Relaxed structures: BiITe on MoTe2

In the stack, the two sheets are strained by up to about 3% to share a cell.

The stack (Bi9I9Mo13Te35), relaxed in r2SCAN+rVV10:
66
Lattice="12.9202 0 0 -6.4601 11.1892 0 0 0 25.1493" pbc="T T F"
Te 7.457 0.291 7.013
Te 3.977 1.151 7.016
Te 0.498 2.007 7.018
Te 9.938 2.869 7.017
Te 6.46 3.731 7.02
Te 2.984 4.587 7.017
Te -0.498 5.447 7.009
Te 8.939 6.312 7.012
Te 5.465 7.172 7.018
Te 1.992 8.031 7.01
Te -1.491 8.897 7.005
Te -4.972 9.757 7.014
Te 4.474 10.616 7.018
Mo 0 0.001 8.801
Mo 9.445 0.861 8.8
Mo 5.967 1.722 8.799
Mo 2.485 2.58 8.801
Mo -0.996 3.441 8.796
Mo 8.447 4.306 8.8
Mo 4.968 5.164 8.804
Mo 1.488 6.019 8.789
Mo -1.991 6.887 8.781
Mo 7.451 7.751 8.797
Mo 3.976 8.606 8.798
Mo 0.502 9.467 8.783
Mo -2.98 10.332 8.789
Te 7.459 0.277 10.574
Te 3.985 1.144 10.579
Te 0.495 2.01 10.585
Te 9.936 2.873 10.583
Te 6.462 3.731 10.589
Te 2.974 4.588 10.583
Te -0.508 5.456 10.562
Te 8.946 6.324 10.571
Te 5.464 7.173 10.586
Te 1.981 8.023 10.565
Te -1.484 8.894 10.551
Te -4.961 9.76 10.577
Te 4.472 10.611 10.585
Te 2.46 1.414 14.329
Te 6.764 1.422 14.331
Te 11.079 1.413 14.325
Te 0.323 5.139 14.341
Te 4.621 5.143 14.326
Te 8.923 5.132 14.334
Te 2.468 8.884 14.338
Te 6.764 8.868 14.329
Te -1.851 8.871 14.35
Bi 0.309 0.172 16.068
Bi 4.614 0.177 16.076
Bi 8.925 0.17 16.072
Bi -1.847 3.894 16.073
Bi 2.465 3.902 16.073
Bi 6.767 3.898 16.073
Bi -4 7.628 16.077
Bi 0.314 7.628 16.079
Bi 4.623 7.628 16.072
I 0.312 2.653 18.175
I 4.619 2.654 18.179
I 8.927 2.661 18.177
I -1.843 6.387 18.174
I 2.461 6.384 18.177
I 6.767 6.388 18.179
I -3.997 10.114 18.174
I 0.311 10.117 18.175
I 4.614 10.117 18.174
